Relaxed point defects in Ga2O3 (C2/m)

Each is one defect in a periodic cell, named by the atoms that it adds and removes. Nearby atoms may have rearranged, and its site needn't be the most stable one. Unless it was free, the lattice is the bulk crystal's, which may come from another functional.

One interstitial Co atom (CoGa32O48, charge +3, atomic moments summing to 3.9 μB), loosely relaxed in r2SCAN:
81
Lattice="7.5162 1.5195 -5.6376 -6.1277 7.5977 -0.0024 4.7393 7.5977 5.6424" pbc="T T T"
O 3.394 6.057 -5.288
Ga 5.307 3.043 -4.699
Ga 5.28 6.046 -4.59
O 1.053 7.581 -4.259
O 7.176 3.008 -4.25
Ga 8.149 4.547 -3.986
Ga 2.037 6.047 -4
Ga 2.056 9.097 -3.976
O 4.803 1.489 -3.632
O 4.938 4.503 -3.448
O 4.896 7.55 -3.42
O 2.666 3.032 -2.15
O 2.534 6.075 -2.225
O 8.618 7.605 -2.237
O 2.545 9.1 -2.196
O 2.523 12.127 -2.221
Ga -0.965 9.089 -1.914
Ga 5.374 4.486 -1.663
Ga -0.747 6.099 -1.66
Ga 5.458 7.52 -1.693
Ga 5.48 10.639 -1.74
O 0.305 4.597 -1.412
O 6.398 5.989 -1.359
O 6.392 12.177 -1.39
O 0.191 7.701 -1.327
O 6.351 9.082 -1.293
O 0.19 10.484 -1.315
Ga 8.306 6.056 -1.089
Ga 2.196 7.57 -1.105
Ga 2.21 10.633 -1.095
Ga 2.189 1.517 -1.007
Ga 2.2 4.57 -1.043
Ga 8.269 9.071 -1.016
O 4.111 7.595 -0.359
O 10.209 9.103 -0.431
O 4.124 10.618 -0.375
O 4.07 13.638 -0.38
O 4.058 4.585 -0.333
O -2.06 6.047 -0.337
O -2.002 9.115 -0.331
O 2.014 6.147 0.341
O 8.161 7.527 0.303
O -4.13 7.592 0.349
O 1.936 9.111 0.344
O 8.152 10.653 0.314
O 1.987 3.047 0.355
Co -0.007 9.13 0.404
O 2.019 12.075 0.352
Ga 4.363 9.117 0.774
Ga 3.926 15.141 0.949
Ga 3.912 6.085 1.017
Ga 3.902 12.152 1.019
Ga -2.319 7.539 1.09
Ga -2.337 10.699 1.106
O -0.329 4.556 1.347
O -0.4 10.647 1.349
O 5.809 6.117 1.426
O -0.382 7.609 1.35
O 5.797 12.087 1.413
O 6.019 9.099 1.496
Ga 0.647 6.09 1.627
Ga 0.649 12.143 1.641
Ga 6.969 7.533 1.719
Ga 6.957 10.672 1.721
O 3.487 4.636 2.218
O 3.529 7.756 2.202
O -2.645 9.117 2.182
Ga 2.184 9.113 2.176
O 3.526 10.475 2.21
O 3.55 13.656 2.193
O 1.175 12.126 3.402
O 1.018 9.101 3.476
O 1.29 15.197 3.487
Ga 4.107 7.594 4.015
Ga 4.09 10.668 4.027
Ga -2.107 12.172 3.967
O -1.069 13.67 4.239
O 5.061 9.132 4.269
Ga 0.761 10.664 4.612
Ga 0.835 13.646 4.587
O 2.694 10.626 5.245

One interstitial Co atom (CoGa32O48, charge +1, atomic moments summing to 2 μB), loosely relaxed in r2SCAN:
81
Lattice="7.5162 1.5195 -5.6376 -6.1277 7.5977 -0.0024 4.7393 7.5977 5.6424" pbc="T T T"
O 3.417 6.103 -5.291
Ga 5.237 3.039 -4.604
Ga 5.276 6.093 -4.596
O 7.123 3.035 -4.333
O 1.05 7.557 -4.302
Ga 1.979 9.098 -4.099
Ga 2.091 6.073 -3.984
O 4.913 1.506 -3.454
O 4.906 4.571 -3.45
O 4.943 7.63 -3.444
Co 3.523 10.616 -2.845
O 2.593 3.037 -2.2
O 2.564 6.084 -2.213
O 8.716 7.575 -2.213
O 2.448 9.117 -2.246
O 2.463 12.142 -2.248
Ga 5.414 4.573 -1.694
Ga -0.695 6.062 -1.674
Ga 5.417 7.595 -1.671
Ga -0.72 9.096 -1.698
Ga 5.555 10.641 -1.493
O 0.302 4.544 -1.374
O 6.422 6.079 -1.396
O 0.291 7.588 -1.397
O 0.247 10.632 -1.402
O 6.457 9.078 -1.34
O 6.455 12.205 -1.34
Ga 2.21 1.519 -1.058
Ga 2.211 4.56 -1.065
Ga 8.358 9.1 -1.061
Ga 8.32 6.089 -1.04
Ga 2.187 7.574 -1.038
Ga 2.057 10.635 -0.849
O 4.098 4.577 -0.372
O -2.036 6.076 -0.372
O 4.073 7.624 -0.374
O -2.03 9.115 -0.361
O 10.206 9.105 -0.365
O 4.072 13.646 -0.374
O 4.091 10.638 -0.282
O 2.048 6.064 0.341
O -4.085 7.6 0.346
O 8.158 7.584 0.345
O 8.135 10.637 0.342
O 2.05 3.038 0.352
O 2.012 9.104 0.362
O 2.02 12.174 0.356
Ga 3.924 6.088 1.038
Ga -2.137 7.559 0.976
Ga -2.136 10.684 0.972
Ga 3.892 15.178 1.036
Ga 3.918 9.117 1.071
Ga 3.925 12.155 1.074
O -0.254 7.566 1.337
O -0.243 10.664 1.315
O -0.335 4.584 1.352
O 5.824 6.105 1.363
O 5.824 9.13 1.388
O 5.829 12.15 1.392
Ga 0.598 3.042 1.545
Ga 0.729 6.056 1.658
Ga 6.832 7.616 1.66
Ga 0.666 9.111 1.684
Ga 6.832 10.639 1.684
Ga 0.692 12.194 1.679
O 3.585 4.547 2.188
O 3.541 7.598 2.197
O -2.251 9.127 2.201
O 3.523 10.634 2.223
O 3.544 13.666 2.203
O 1.153 9.121 3.442
O 1.182 12.175 3.433
O 1.182 15.201 3.428
Ga 4.025 7.606 3.966
Ga 4.023 10.633 3.983
Ga -2.1 12.172 3.968
O 5.036 9.119 4.265
O -1.099 13.69 4.254
Ga 0.837 10.66 4.589
Ga 0.812 13.685 4.579
O 2.688 10.646 5.285

One interstitial Co atom (CoGa32O48, charge -1), loosely relaxed in r2SCAN:
81
Lattice="7.5162 1.5195 -5.6376 -6.1277 7.5977 -0.0024 4.7393 7.5977 5.6424" pbc="T T T"
O 3.457 6.078 -5.264
Ga 5.338 3.007 -4.603
Ga 5.323 6.089 -4.591
O 7.222 3.001 -4.27
O 1.131 7.618 -4.272
Ga 2.088 6.08 -3.996
Ga 2.184 9.134 -3.966
O 5.007 4.548 -3.456
O 4.967 1.503 -3.448
O 4.939 7.565 -3.426
O 4.524 10.243 -3.319
O 2.593 3.02 -2.242
O 2.571 6.05 -2.224
O 2.388 9.107 -2.156
O 2.415 12.163 -2.182
O 8.55 7.651 -2.15
Ga 5.464 4.622 -1.7
Ga -0.737 6.047 -1.666
Ga 5.452 7.692 -1.671
Ga -0.639 9.082 -1.713
Ga 5.358 10.783 -1.703
Ga 5.374 13.552 -1.71
O 0.271 4.534 -1.428
O 0.278 7.546 -1.367
O 6.387 9.243 -1.363
O 6.403 6.143 -1.328
O 0.231 10.654 -1.309
O 6.57 12.164 -1.276
Ga 2.183 1.505 -1.072
Ga 2.177 4.533 -1.074
Ga 2.191 7.57 -1.059
Ga 8.318 6.114 -1.013
Ga 8.287 9.148 -0.999
Ga 2.16 10.635 -0.998
O 4.116 4.607 -0.394
O 4.098 7.609 -0.373
O -1.993 9.063 -0.399
O 10.221 9.083 -0.355
O -2.034 6.08 -0.337
O 4.053 10.646 -0.32
O 4.077 13.7 -0.322
O 1.894 3.021 0.191
O 2 6.101 0.278
O -4.114 7.561 0.276
O 8.141 7.613 0.387
O 2.048 9.09 0.354
O 8.204 10.625 0.386
O 2.044 12.198 0.359
Ga -1.81 10.629 0.734
Ga 3.885 6.109 1.028
Ga -2.206 7.563 1.036
Ga 3.927 9.136 1.022
Ga 3.928 12.165 1.038
Ga 3.952 15.192 1.031
O -0.298 4.602 1.366
O 5.799 6.041 1.423
O -0.288 7.613 1.422
O 5.827 9.118 1.367
O -0.052 10.63 1.394
O 5.827 12.154 1.385
Ga 0.626 3.042 1.587
Ga 6.83 10.636 1.64
Ga 0.768 6.075 1.682
Ga 6.795 7.586 1.669
Ga 0.818 9.058 1.731
Ga 0.802 12.204 1.724
O 3.537 7.639 2.177
O 3.536 10.645 2.197
O 3.564 13.684 2.2
O 3.119 4.95 2.327
Co -3.255 10.637 2.33
O 1.175 15.175 3.422
O 1.281 9.107 3.487
O 1.291 12.185 3.475
Ga 4.014 7.51 3.949
Ga 4.043 10.588 3.955
O 5.01 9.049 4.205
O -1.11 13.584 4.215
Ga 0.896 10.644 4.615
Ga 0.781 13.666 4.606
O 2.751 10.625 5.306

One interstitial Co atom (CoGa32O48, atomic moments summing to 1 μB), loosely relaxed in r2SCAN:
81
Lattice="7.5162 1.5195 -5.6376 -6.1277 7.5977 -0.0024 4.7393 7.5977 5.6424" pbc="T T T"
O 3.431 6.084 -5.283
Ga 5.261 3.021 -4.597
Ga 5.296 6.073 -4.593
O 7.145 3.01 -4.352
O 1.096 7.619 -4.277
Ga 2.083 6.095 -3.993
Ga 2.094 9.156 -3.988
O 4.921 1.496 -3.453
O 4.966 4.555 -3.439
O 4.942 7.597 -3.449
Co 3.574 11.199 -2.679
O 2.609 3.024 -2.259
O 8.305 4.664 -2.212
O 2.579 6.081 -2.225
O 8.686 7.591 -2.211
O 2.567 9.101 -2.197
Ga 5.481 4.567 -1.681
Ga -0.698 6.054 -1.674
Ga 5.375 7.625 -1.672
Ga -0.721 9.08 -1.697
Ga 5.519 10.651 -1.541
O 0.314 4.541 -1.418
O 0.296 7.577 -1.4
O 0.253 10.592 -1.359
O 6.365 6.131 -1.317
O 6.438 9.095 -1.343
O 6.478 12.191 -1.342
Ga 2.214 1.511 -1.091
Ga 2.237 4.549 -1.108
Ga 8.344 9.111 -1.065
Ga 8.272 6.13 -1
Ga 2.193 7.572 -1.039
Ga 2.103 10.591 -0.901
O 4.12 4.565 -0.386
O -2.038 6.067 -0.377
O -2.037 9.094 -0.383
O 10.201 9.097 -0.374
O 4.062 13.655 -0.371
O 4.067 7.609 -0.344
O 4.119 10.614 -0.234
O 2.051 3.055 0.227
O 2.046 6.054 0.333
O -4.087 7.592 0.333
O 8.152 10.634 0.336
O 8.159 7.596 0.36
O 2.005 9.091 0.381
O 2.021 12.154 0.375
Ga 3.926 6.069 1.024
Ga -2.179 7.548 0.985
Ga -2.174 10.644 0.955
Ga 3.931 15.19 1.031
Ga 3.905 9.099 1.088
Ga 3.913 12.146 1.073
O -0.314 4.571 1.282
O -0.276 7.553 1.336
O 5.82 6.078 1.399
O 5.819 9.112 1.39
O -0.286 10.647 1.357
O 5.827 12.166 1.375
Ga 0.637 3.02 1.494
Ga 6.816 10.638 1.642
Ga 0.723 6.045 1.651
Ga 6.82 7.598 1.66
Ga 0.648 9.097 1.674
Ga 0.691 12.162 1.685
O 3.554 4.526 2.174
O 3.545 7.571 2.21
O -2.344 9.064 2.169
O 3.52 10.626 2.235
O 3.566 13.678 2.194
O 1.158 9.116 3.43
O 1.201 12.167 3.437
O 1.177 15.177 3.424
Ga 4.038 7.577 3.98
Ga 4.041 10.622 3.984
Ga -2.117 12.13 3.956
O 5.042 9.1 4.24
O -1.106 13.647 4.254
Ga 0.852 10.651 4.584
Ga 0.803 13.671 4.591
O 2.701 10.63 5.282

One interstitial Co atom (CoGa32O48, charge +2, atomic moments summing to 2.9 μB), loosely relaxed in r2SCAN:
81
Lattice="7.5162 1.5195 -5.6376 -6.1277 7.5977 -0.0024 4.7393 7.5977 5.6424" pbc="T T T"
O 3.397 6.061 -5.277
Ga 5.302 3.042 -4.667
Ga 5.294 6.054 -4.585
O 7.187 3.011 -4.258
O 1.058 7.578 -4.276
Ga 8.167 4.548 -3.993
Ga 2.034 6.045 -4.001
Ga 2.066 9.094 -4.002
O 4.84 1.491 -3.582
O 4.961 4.511 -3.432
O 4.901 7.554 -3.428
O 2.62 3.03 -2.169
O 2.534 6.058 -2.231
O 8.635 7.599 -2.219
O 2.566 9.091 -2.232
O 2.532 12.135 -2.225
Ga -0.902 9.073 -1.858
Ga -0.736 6.082 -1.659
Ga 5.472 7.528 -1.706
Ga 5.507 10.646 -1.749
Ga 5.402 4.483 -1.648
O 0.29 4.566 -1.418
O 6.413 5.998 -1.357
O 0.233 7.658 -1.356
O 6.399 12.19 -1.358
O 6.369 9.086 -1.302
O 0.237 10.497 -1.307
Ga 8.313 6.056 -1.078
Ga 2.208 7.564 -1.12
Ga 2.241 10.628 -1.117
Ga 2.194 1.513 -1.018
Ga 2.19 4.557 -1.045
Ga 8.276 9.066 -1.002
O 4.058 4.575 -0.351
O 4.132 7.561 -0.377
O 10.204 9.102 -0.405
O 4.147 10.65 -0.392
O 4.068 13.649 -0.374
O -2.056 6.045 -0.347
O -2.03 9.113 -0.35
O 1.997 3.042 0.349
O 2.01 6.126 0.331
O 8.151 7.543 0.327
O -4.115 7.583 0.338
O 2.111 9.105 0.271
O 8.147 10.65 0.347
Co 0.063 9.17 0.442
O 2.014 12.092 0.356
Ga 4.255 9.114 0.753
Ga 3.893 6.072 1.005
Ga 3.886 12.153 1.016
Ga 3.917 15.146 0.975
Ga -2.264 7.555 1.077
Ga -2.302 10.689 1.096
O -0.316 4.555 1.353
O 5.784 6.118 1.426
O -0.372 7.595 1.394
O -0.423 10.696 1.426
O 5.776 12.096 1.418
O 5.939 9.104 1.464
Ga 0.647 6.103 1.638
Ga 6.911 7.552 1.702
Ga 6.904 10.659 1.709
Ga 0.639 12.151 1.659
Ga 2.079 9.107 2.123
O 3.457 4.633 2.216
O 3.456 7.745 2.2
O -2.65 9.117 2.186
O 3.46 10.472 2.209
O 3.55 13.654 2.197
O 1.188 12.145 3.42
O 1.052 9.111 3.531
O 1.25 15.196 3.463
Ga 4.069 7.593 3.994
Ga 4.059 10.644 4.009
Ga -2.116 12.172 3.957
O -1.084 13.677 4.229
O 5.047 9.118 4.257
Ga 0.77 10.682 4.63
Ga 0.829 13.66 4.587
O 2.693 10.626 5.267

One interstitial Co atom (CoGa32O48, charge +4, atomic moments summing to 1 μB), loosely relaxed in r2SCAN:
81
Lattice="7.5162 1.5195 -5.6376 -6.1277 7.5977 -0.0024 4.7393 7.5977 5.6424" pbc="T T T"
O 3.42 6.091 -5.261
Ga 5.359 3.071 -4.666
Ga 5.315 6.072 -4.557
O 7.262 3.058 -4.355
O 1.104 7.563 -4.302
Ga 8.164 4.615 -3.97
Ga 2.049 6.03 -3.992
Ga 2.023 9.104 -3.944
O 5.069 1.508 -3.573
O 5.016 4.515 -3.407
O 4.977 7.595 -3.415
O 2.559 6.033 -2.223
O 8.622 7.644 -2.23
O 2.618 9.104 -2.218
O 2.538 12.161 -2.22
O 2.733 2.864 -2.146
Ga -1.94 9.094 -2.078
Ga 5.482 7.543 -1.662
Ga 5.491 10.651 -1.692
Ga 5.454 4.458 -1.624
Ga -0.664 6.15 -1.623
O 0.322 4.565 -1.434
O 6.417 6.007 -1.329
O 0.258 7.759 -1.285
O 6.38 9.101 -1.277
O 0.262 10.455 -1.281
O 6.405 12.196 -1.337
Ga 8.324 6.088 -1.078
Ga 2.235 7.566 -1.137
Ga 2.244 10.649 -1.121
Ga 2.218 4.568 -1.006
Ga 8.283 9.09 -0.968
Ga 1.853 1.523 -0.84
O 4.11 7.599 -0.351
O 10.201 9.106 -0.396
O 4.114 10.614 -0.35
O 4.09 13.667 -0.376
O 4.087 4.532 -0.333
O -2.038 6.108 -0.344
O -1.86 9.122 -0.247
Co -0.002 9.119 0
O 1.855 9.114 0.247
O 2.014 3.039 0.35
O 2.034 6.107 0.331
O -4.119 7.623 0.35
O 2.032 12.13 0.344
O 8.181 7.561 0.359
O 8.178 10.651 0.405
Ga 4.263 9.116 0.84
Ga 3.904 6.074 1.003
Ga 3.877 12.177 1.027
Ga 3.965 15.146 0.976
Ga -2.25 7.586 1.122
Ga -2.241 10.671 1.132
O -0.292 4.628 1.333
O -0.266 7.782 1.281
O -0.263 10.479 1.284
O 5.8 6.074 1.436
O 5.953 9.077 1.499
O 5.778 12.078 1.453
Ga 0.668 6.179 1.623
Ga 0.661 12.088 1.624
Ga 6.903 7.509 1.685
Ga 6.887 10.645 1.704
O 3.386 7.774 2.147
Ga 1.931 9.141 2.079
O 3.562 4.607 2.22
O -2.62 9.134 2.218
O 3.382 10.484 2.168
O 3.585 13.684 2.237
O 1.149 12.152 3.407
O 1.35 15.349 3.474
O 1.054 9.133 3.578
Ga 3.972 7.589 3.937
Ga 3.957 10.727 3.96
Ga -2.061 12.206 3.987
O 4.904 9.158 4.145
O -1.046 13.755 4.188
Ga 0.854 13.657 4.616
Ga 0.767 10.691 4.668
O 2.68 10.677 5.288
